Relaxed structures: In0.5625Ga0.4375As/Al0.625Ga0.375As0.625Sb0.375 on In0.375Al0.625As(001)

Each layer is strained to the substrate's lattice, and an alloy is one quasirandom cell.

A superlattice of the two layers (Al13As40Ga22In13Sb8), relaxed in r2SCAN:
96
Lattice="8.235 0 0 0 8.235 0 0 0 35.4646" pbc="T T T"
In 0.006 4.126 0.726
In 8.214 8.222 0.747
In 4.134 0.069 0.827
Ga 4.112 4.07 0.801
As 2.134 4.177 2.235
As 6.105 4.1 2.263
As 6.196 0.02 2.431
As 2.036 8.152 2.364
Ga 2.073 6.118 3.728
Ga 6.161 6.122 3.712
In 2.052 2.096 3.809
Ga 6.178 2.118 3.759
As 4.124 6.086 5.119
As 8.228 6.072 5.101
As 4.236 2.152 5.248
As 8.113 2.16 5.261
Ga 4.157 4.161 6.652
Ga 8.196 4.165 6.662
In 4.158 8.197 6.671
In 8.19 8.187 6.684
As 2.064 4.129 7.987
As 6.172 4.228 8.109
As 2.071 0.007 8.204
As 6.158 8.13 8.324
In 2.087 2.136 9.7
In 6.158 2.121 9.701
In 2.085 6.117 9.699
Ga 6.162 6.116 9.694
As 8.128 6.145 11.134
As 4.236 6.061 11.22
As 0.002 2.069 11.257
As 4.127 2.178 11.35
In 8.182 4.149 12.8
Ga 4.175 4.165 12.791
In 4.159 8.194 12.758
In 8.186 8.184 12.77
As 2.159 4.241 14.186
As 2.061 8.107 14.297
As 6.079 4.123 14.375
As 6.165 8.231 14.44
In 2.094 2.098 15.67
Ga 2.076 6.127 15.736
Ga 6.139 2.074 15.791
Ga 6.154 6.161 15.802
As 0.025 6.141 17.147
As 8.181 2.091 17.17
As 4.086 6.158 17.193
As 4.167 2.071 17.265
Al 0.085 0.007 18.486
Ga 0.002 4.11 18.589
Ga 4.112 4.134 18.639
Al 4.017 8.215 18.568
As 2.024 0.02 20.01
As 2.036 4.105 20.019
As 6.196 4.117 19.996
Sb 6.197 8.222 20.019
Ga 1.978 6.173 21.395
Al 2.045 2.066 21.453
Ga 6.182 2.161 21.481
Ga 6.266 6.06 21.462
As 4.12 2.102 22.867
As 8.228 2.09 22.873
As 0.007 6.14 22.894
Sb 4.117 6.152 22.928
Al 8.147 0.005 24.22
Al 4.23 0.138 24.337
Al 8.234 4.104 24.315
Al 4.114 3.996 24.435
As 2.015 4.053 25.746
Sb 2.032 0.032 25.781
As 6.227 0.039 25.774
As 6.214 4.085 25.773
Ga 6.186 6.175 27.149
Al 6.295 2.068 27.235
Al 2.053 6.03 27.17
Al 1.938 2.176 27.309
Sb 4.124 2.096 28.759
As 8.226 2.098 28.777
Sb 4.117 6.136 28.764
Sb 0.001 6.155 28.781
Al 0.097 0.13 30.239
Al 3.989 0.007 30.318
Ga 8.212 4.022 30.322
Ga 4.142 4.109 30.418
As 2.029 4.086 31.746
As 2.027 0.049 31.781
Sb 6.179 0.042 31.757
As 6.208 4.063 31.787
Ga 1.972 6.164 33.109
Al 2.069 2.089 33.234
Ga 6.279 6.08 33.161
Ga 6.15 2.141 33.328
As 0.019 2.061 34.612
Sb 4.123 6.098 34.63
As 0.012 6.17 34.577
As 4.086 2.164 34.714
